Relaxed structures: I41/amd Sn(100) on P63/mmc Lu(0001)

8 cells of Sn(100) on 14 of Lu(0001), with [02-1] along [01-10]; the film is strained by +1.3% and −1.4% in the plane and +0.0% along its normal. The learned potential PET-MAD placed the film on the substrate, for up to three pairs of terminations. DFT then relaxed up to 6 Å on each side of the interface, with the rest of the substrate held and the rest of the film rigid, and the same atoms of each slab alone.

The interface (Lu70Sn64), relaxed in r2SCAN+rVV10:
134
Lattice="-10.4995 -6.0619 0 3.4998 -12.1238 0 0 0 35.84" pbc="T T F"
Lu -7.003 -14.155 7.018
Lu -3.503 -14.155 7.018
Lu -8.753 -11.124 7.018
Lu -5.253 -11.124 7.018
Lu -1.753 -11.124 7.018
Lu 1.747 -11.124 7.018
Lu -7.003 -8.093 7.018
Lu -3.503 -8.093 7.018
Lu -0.003 -8.093 7.018
Lu -8.753 -5.062 7.018
Lu -5.253 -5.062 7.018
Lu -1.753 -5.062 7.018
Lu -3.503 -2.031 7.018
Lu -0.003 -2.031 7.018
Lu -7.002 -16.165 9.643
Lu -3.503 -16.165 9.643
Lu -5.252 -13.134 9.643
Lu -1.752 -13.134 9.643
Lu 1.747 -13.134 9.643
Lu -7.002 -10.103 9.643
Lu -3.503 -10.103 9.643
Lu -0.003 -10.103 9.643
Lu -8.752 -7.072 9.643
Lu -5.252 -7.072 9.643
Lu -1.752 -7.072 9.643
Lu 1.747 -7.072 9.643
Lu -3.502 -4.041 9.643
Lu -0.003 -4.041 9.643
Lu -7 -14.144 12.357
Lu -3.5 -14.144 12.357
Lu -8.75 -11.114 12.357
Lu -5.25 -11.114 12.357
Lu -1.75 -11.114 12.357
Lu 1.75 -11.114 12.357
Lu -7 -8.082 12.357
Lu -3.5 -8.082 12.357
Lu 0 -8.082 12.357
Lu -8.75 -5.052 12.357
Lu -5.25 -5.052 12.357
Lu -1.75 -5.052 12.357
Lu -3.5 -2.021 12.357
Lu 0 -2.021 12.357
Lu -6.931 -10.116 15.046
Lu 1.789 -7.097 15.029
Lu -1.711 -7.04 15.039
Lu 0.055 -4.07 15.012
Lu -3.531 -4.006 15.05
Lu -7.008 -16.22 15.06
Lu -3.55 -16.146 15.087
Lu -5.26 -13.124 15.115
Lu -1.815 -13.097 15.108
Lu -0.002 -10.115 15.07
Lu -3.494 -10.042 15.126
Lu -8.687 -7.129 15.058
Lu -5.199 -7.023 15.063
Lu -1.744 -1.064 15.062
Lu -8.614 -11.15 17.711
Lu 1.704 -11.242 17.731
Lu 0.06 -7.991 17.715
Lu -5.366 -4.982 17.73
Lu -1.748 -4.896 17.675
Lu 0.031 -2.143 17.713
Lu -7.038 -14.303 17.787
Lu -0.158 -14.109 17.756
Lu -1.736 -11.01 17.842
Lu -6.747 -8.199 17.751
Lu -3.313 -7.878 17.832
Lu -8.877 -5.279 17.759
Lu -3.633 -14.206 17.915
Lu -5.117 -11.182 17.914
Sn 0.069 -12.076 20.287
Sn -6.906 -10.203 20.285
Sn 2.544 -9.901 20.316
Sn -0.938 -9.142 20.318
Sn -7.788 -7.055 20.305
Sn 1.541 -6.977 20.261
Sn -1.728 -6.234 20.325
Sn 0.542 -3.992 20.251
Sn -2.365 -3.03 20.277
Sn -0.264 -0.694 20.315
Sn -4.775 -16.076 20.368
Sn -1.91 -15.207 20.362
Sn -5.824 -13.157 20.355
Sn -2.978 -12.25 20.404
Sn -4.031 -9.342 20.383
Sn -4.773 -6.352 20.366
Sn -5.586 -13.983 23.22
Sn -2.538 -13.831 23.19
Sn 0.176 -12.559 23.193
Sn -6.553 -10.942 23.179
Sn -3.501 -10.779 23.171
Sn -0.736 -9.554 23.216
Sn 2.298 -9.47 23.209
Sn -7.419 -7.905 23.185
Sn -4.4 -7.741 23.224
Sn -1.614 -6.538 23.236
Sn 1.399 -6.482 23.175
Sn -8.206 -4.867 23.228
Sn -5.182 -4.713 23.181
Sn -2.445 -3.484 23.2
Sn 0.536 -3.429 23.182
Sn -0.312 -0.36 23.229
Sn -4.985 -16.1 26.142
Sn -2.25 -14.941 26.142
Sn -5.86 -13.069 26.142
Sn -3.125 -11.91 26.142
Sn -0.173 -11.554 26.142
Sn 2.562 -10.395 26.142
Sn -6.735 -10.038 26.142
Sn -4 -8.879 26.142
Sn -1.048 -8.523 26.142
Sn 1.688 -7.364 26.142
Sn -7.61 -7.007 26.142
Sn -4.875 -5.848 26.142
Sn -1.923 -5.492 26.142
Sn 0.813 -4.333 26.142
Sn -2.798 -2.461 26.142
Sn -0.062 -1.302 26.142
Sn -5.5 -14.343 28.887
Sn -2.641 -13.646 28.883
Sn 0.188 -12.827 28.887
Sn 3.046 -12.131 28.883
Sn -6.375 -11.312 28.887
Sn -3.516 -10.615 28.883
Sn -0.687 -9.796 28.887
Sn 2.171 -9.1 28.883
Sn -7.25 -8.281 28.887
Sn -4.391 -7.584 28.883
Sn -1.562 -6.765 28.887
Sn 1.296 -6.069 28.883
Sn -8.125 -5.25 28.887
Sn -5.266 -4.553 28.883
Sn -2.437 -3.734 28.887
Sn 0.422 -3.038 28.883

The strained slab of I41/amd Sn(100) alone (Sn64), relaxed in r2SCAN+rVV10:
64
Lattice="-10.4995 -6.0619 0 3.4998 -12.1238 0 0 0 21.6" pbc="T T F"
Sn -5.023 -15.961 6.58
Sn -2.185 -15.183 6.577
Sn -5.898 -12.93 6.58
Sn -3.06 -12.152 6.577
Sn -0.211 -11.415 6.58
Sn 2.628 -10.637 6.577
Sn -6.773 -9.899 6.58
Sn -3.935 -9.121 6.577
Sn -1.086 -8.384 6.58
Sn 1.753 -7.606 6.577
Sn -7.648 -6.868 6.58
Sn -4.81 -6.09 6.577
Sn -1.961 -5.353 6.58
Sn 0.878 -4.575 6.577
Sn -2.836 -2.322 6.58
Sn 0.003 -1.544 6.577
Sn -2.587 -13.783 9.347
Sn 3.1 -12.268 9.347
Sn -3.462 -10.752 9.347
Sn 2.225 -9.237 9.347
Sn -4.337 -7.721 9.347
Sn 1.351 -6.206 9.347
Sn -5.212 -4.69 9.347
Sn 0.476 -3.175 9.347
Sn -5.492 -14.324 9.351
Sn 0.196 -12.809 9.351
Sn -6.367 -11.293 9.351
Sn -0.679 -9.778 9.35
Sn -7.241 -8.262 9.351
Sn -1.554 -6.747 9.351
Sn -8.116 -5.231 9.351
Sn -2.429 -3.716 9.351
Sn -4.967 -16.159 12.263
Sn -2.232 -15 12.263
Sn -5.842 -13.128 12.263
Sn -3.107 -11.969 12.263
Sn -0.155 -11.612 12.263
Sn 2.58 -10.453 12.263
Sn -6.717 -10.097 12.263
Sn -3.982 -8.938 12.263
Sn -1.03 -8.581 12.263
Sn 1.705 -7.422 12.263
Sn -7.592 -7.066 12.263
Sn -4.857 -5.907 12.263
Sn -1.905 -5.55 12.263
Sn 0.83 -4.391 12.263
Sn -2.78 -2.519 12.263
Sn -0.045 -1.361 12.263
Sn -5.482 -14.401 15.008
Sn -2.623 -13.705 15.004
Sn 0.205 -12.886 15.008
Sn 3.064 -12.189 15.004
Sn -6.357 -11.37 15.008
Sn -3.498 -10.674 15.004
Sn -0.67 -9.855 15.008
Sn 2.189 -9.158 15.004
Sn -7.232 -8.339 15.008
Sn -4.373 -7.643 15.004
Sn -1.545 -6.824 15.008
Sn 1.314 -6.127 15.004
Sn -8.107 -5.308 15.008
Sn -5.248 -4.612 15.004
Sn -2.42 -3.793 15.008
Sn 0.439 -3.096 15.004
